Relaxed point defects in PbTe3CaMg (P3m1)

Each is one defect in a periodic cell, named by the atoms that it adds and removes. Nearby atoms may have rearranged, and its site needn't be the most stable one. Unless it was free, the lattice is the bulk crystal's, which may come from another functional.

One interstitial H atom (Ca9HMg9Pb9Te27, charge +1), loosely relaxed in r2SCAN:
55
Lattice="-13.3188 0 0 -6.6594 -11.5344 0 -6.6594 3.8448 10.9875" pbc="T T T"
Pb -15.56 -11.52 0.032
Pb -17.76 -7.701 0.031
Pb -13.316 -7.683 0.007
Pb -13.327 -0.004 0.043
Pb -11.145 -11.451 0.138
Pb -15.489 -3.924 0.137
Pb -6.798 -3.911 0.219
Te -19.986 -8.965 1.997
Te -15.523 -8.96 2.002
Te -11.085 -8.965 1.994
Te -17.772 -5.136 2.024
Te -13.301 -5.111 1.987
Te -8.925 -5.145 2.012
Te -15.549 -1.29 2.004
Te -11.098 -1.289 1.995
Te -6.674 -1.284 2.022
Ca -19.973 -6.415 3.899
Ca -15.536 -6.387 3.874
Ca -11.091 -6.4 3.889
Ca -17.754 -2.555 3.906
Ca -13.322 -2.537 3.886
Ca -8.891 -2.546 3.898
Ca -15.524 1.269 3.888
Ca -11.101 1.284 3.853
Ca -6.65 1.285 3.881
Te -13.263 -7.652 5.734
Te -22.201 -7.69 5.772
Te -17.731 -7.715 5.804
Te -11.102 -3.852 5.769
Te -19.984 -3.846 5.778
Te -15.53 -3.845 5.787
Te -17.756 0.007 5.789
Te -13.302 0.007 5.79
Te -8.887 0.032 5.802
Mg -15.353 -8.87 7.19
Mg -20.023 -8.907 7.343
Mg -11.057 -1.366 7.34
Mg -22.194 -5.131 7.428
Mg -17.757 -5.117 7.415
Mg -13.334 -5.1 7.445
Mg -19.965 -1.293 7.415
Mg -15.525 -1.279 7.413
Mg -17.743 2.53 7.449
Te -19.972 -6.412 9.015
Te -15.552 -6.447 9.012
Te -11.109 -6.419 9.011
Te -17.746 -2.559 9.014
Te -8.875 -2.567 9.014
Te -13.296 -2.536 9.028
Te -15.501 1.281 9.026
Te -6.702 1.279 9.011
H -9.804 2.04 9.005
Te -11.276 1.167 9.074
Pb -15.519 -3.86 10.972
Pb -17.77 0.036 10.966

One interstitial H atom (Ca9HMg9Pb9Te27, atomic moments summing to 0.5 μB), relaxed in r2SCAN:
55
Lattice="-13.3188 0 0 -6.6594 -11.5344 0 -6.6594 3.8448 10.9875" pbc="T T T"
Pb -11.113 -11.517 0.042
Pb -17.762 -7.688 0.043
Pb -13.324 -7.683 0.03
Pb -8.884 -7.692 0.033
Pb -11.111 -3.829 0.015
Pb -13.333 0.001 0.023
Pb -8.886 0.006 0.044
Pb -15.531 -3.852 0.06
Pb -6.754 -3.902 0.116
Te -19.978 -8.963 2.015
Te -15.539 -8.965 2.018
Te -11.109 -8.968 2.011
Te -17.758 -5.126 2.019
Te -13.342 -5.115 2.004
Te -15.548 -1.275 2.006
Te -11.105 -1.275 2.011
Te -6.666 -1.283 2.013
Te -8.927 -5.152 2.092
Ca -19.98 -6.403 3.903
Ca -15.55 -6.392 3.882
Ca -11.098 -6.391 3.888
Ca -17.762 -2.556 3.889
Ca -8.887 -2.552 3.898
Ca -13.324 -2.549 3.883
Ca -15.542 1.292 3.884
Ca -11.103 1.285 3.886
Ca -6.66 1.272 3.88
Te -13.257 -7.652 5.744
Te -22.2 -7.693 5.796
Te -17.754 -7.702 5.807
Te -19.979 -3.843 5.791
Te -15.54 -3.845 5.782
Te -11.107 -3.838 5.793
Te -17.76 0 5.785
Te -13.326 -0.001 5.782
Te -8.886 0.008 5.799
Mg -15.349 -8.844 7.169
Mg -22.202 -5.123 7.422
Mg -17.758 -5.123 7.427
Mg -19.975 -1.281 7.424
Mg -15.536 -1.287 7.417
Mg -11.107 -1.298 7.411
Mg -13.339 2.568 7.409
Mg -13.327 -5.091 7.453
Mg -17.718 2.529 7.463
H -9.624 1.913 8.585
Te -19.983 -6.405 9.024
Te -15.536 -6.368 9.034
Te -11.103 -6.408 9.023
Te -17.757 -2.566 9.022
Te -13.321 -2.561 9.033
Te -8.882 -2.556 9.028
Te -15.527 1.27 9.036
Te -6.592 1.265 9.045
Te -11.323 1.163 9.162

One interstitial H atom (Ca24HMg24Pb24Te72, charge -1), relaxed in r2SCAN:
145
Lattice="6.6594 11.5344 -10.9875 6.6594 11.5344 10.9875 13.3188 -7.6896 -10.9875" pbc="T T T"
Ca 17.801 5.127 -18.101
Te 17.762 0.017 -16.234
Te 15.56 3.848 -16.215
Te 13.324 7.688 -16.227
Te 17.741 7.694 -16.209
Te 22.065 7.764 -16.083
Mg 15.529 -1.264 -14.604
Mg 13.338 2.569 -14.578
Mg 17.794 2.577 -14.606
Mg 15.534 6.413 -14.586
Mg 19.938 6.389 -14.557
Mg 17.752 10.254 -14.579
Mg 22.192 10.293 -14.56
Te 15.55 1.282 -12.987
Te 13.331 5.134 -12.977
Te 17.75 5.125 -12.978
Te 11.103 8.918 -13.038
Te 15.53 8.974 -12.981
Te 19.944 8.987 -12.943
Pb 15.499 -3.82 -11.064
Pb 11.094 11.494 -11.057
Pb 13.359 -0.03 -10.954
Pb 11.108 3.845 -10.97
Pb 15.53 3.838 -10.962
Pb 17.752 7.699 -10.964
Pb 19.969 11.534 -10.965
Pb 8.899 7.72 -10.941
Pb 13.309 7.724 -10.95
Pb 15.514 11.549 -10.948
Pb 6.675 11.552 -10.938
Te 13.388 -5.125 -8.966
Te 11.1 -1.279 -9.001
Te 15.571 -1.339 -8.968
Te 13.339 2.541 -8.982
Te 8.888 2.563 -8.996
Te 17.757 2.554 -8.994
Te 6.667 6.426 -8.989
Te 11.104 6.4 -8.985
Te 15.525 6.413 -8.983
Te 19.968 6.405 -8.994
Te 8.913 10.326 -8.959
Te 13.287 10.312 -8.969
Te 17.746 10.263 -8.988
Te 22.2 10.261 -8.992
Te 15.476 14.098 -8.968
Te 19.964 14.109 -8.985
Te 24.423 14.106 -8.997
Ca 8.879 -2.565 -7.127
Ca 13.299 -2.552 -7.121
Ca 15.558 1.24 -7.112
Ca 6.664 1.279 -7.127
Ca 11.1 1.279 -7.124
Ca 8.875 5.12 -7.123
Ca 13.328 5.106 -7.114
Ca 17.75 5.119 -7.125
Ca 6.679 9.006 -7.125
Ca 11.101 8.951 -7.122
Ca 15.511 8.997 -7.119
Ca 19.972 8.973 -7.124
Ca 17.722 12.825 -7.116
Ca 22.196 12.825 -7.128
Ca 13.024 12.986 -7.052
Ca 15.556 16.669 -7.124
Ca 19.999 16.661 -7.117
Ca 9.178 12.985 -7.047
H 11.099 14.097 -6.509
Te 8.885 -0.006 -5.238
Te 13.303 0.007 -5.218
Te 6.657 3.844 -5.24
Te 11.099 3.838 -5.239
Te 15.545 3.821 -5.225
Te 19.964 3.827 -5.244
Te 8.874 7.679 -5.238
Te 13.327 7.667 -5.221
Te 17.736 7.687 -5.248
Te 22.19 7.694 -5.239
Te 19.969 11.549 -5.246
Te 6.716 11.562 -5.242
Te 15.48 11.566 -5.244
Te 17.782 15.383 -5.221
Te 11.105 11.374 -5.093
Te 13.459 15.451 -5.096
Mg 11.104 14.095 -3.8
Mg 6.664 -1.29 -3.614
Mg 17.764 2.522 -3.617
Mg 4.437 2.563 -3.611
Mg 8.886 2.562 -3.615
Mg 13.311 2.561 -3.597
Mg 6.663 6.414 -3.621
Mg 11.116 6.413 -3.608
Mg 15.542 6.386 -3.589
Mg 19.957 6.406 -3.619
Mg 8.846 10.22 -3.565
Mg 13.353 10.216 -3.553
Mg 17.711 10.278 -3.637
Mg 15.585 14.085 -3.555
Mg 17.76 17.925 -3.607
Mg 13.328 17.984 -3.57
Te 8.929 5.151 -2.056
Te 19.921 9.002 -2.062
Te 2.2 1.275 -2.045
Te 6.675 1.273 -2.04
Te 11.089 1.286 -1.993
Te 15.537 1.284 -1.992
Te 4.439 5.143 -2.045
Te 13.319 5.111 -1.99
Te 17.763 5.114 -2.001
Te 6.653 8.958 -1.99
Te 15.551 8.952 -1.986
Te 8.886 12.816 -1.986
Te 13.316 12.818 -1.981
Te 17.776 12.812 -1.989
Te 11.099 16.652 -1.988
Te 13.326 20.512 -1.989
Te 11.095 8.932 -1.941
Te 15.571 16.682 -1.943
Pb 6.697 3.871 -0.069
Pb 11.063 3.838 0.036
Pb 15.539 3.855 0.022
Pb 8.861 7.658 0.044
Pb 13.321 7.681 0.018
Pb 17.805 7.668 0.035
Pb 6.672 11.538 0.007
Pb 11.097 11.538 0.004
Pb 15.526 11.541 0
Pb 8.884 15.376 0.003
Pb 13.318 15.381 0.004
Pb 11.103 19.209 0.009
Pb 4.433 7.666 0.05
Te 4.438 2.566 1.623
Te 6.616 6.347 2.026
Te 11.11 6.411 2.002
Te 15.568 6.402 2.005
Te 8.87 10.242 1.997
Te 13.321 10.25 1.992
Te 11.097 14.104 1.995
Ca 4.441 4.783 3.938
Ca 6.637 8.934 3.863
Ca 11.1 8.976 3.865
Ca 8.87 12.811 3.862
Ca 11.1 16.67 3.864
Te 4.439 7.62 5.747
Te 8.883 7.697 5.75
Te 11.098 11.533 5.748
Mg 8.875 10.244 7.369
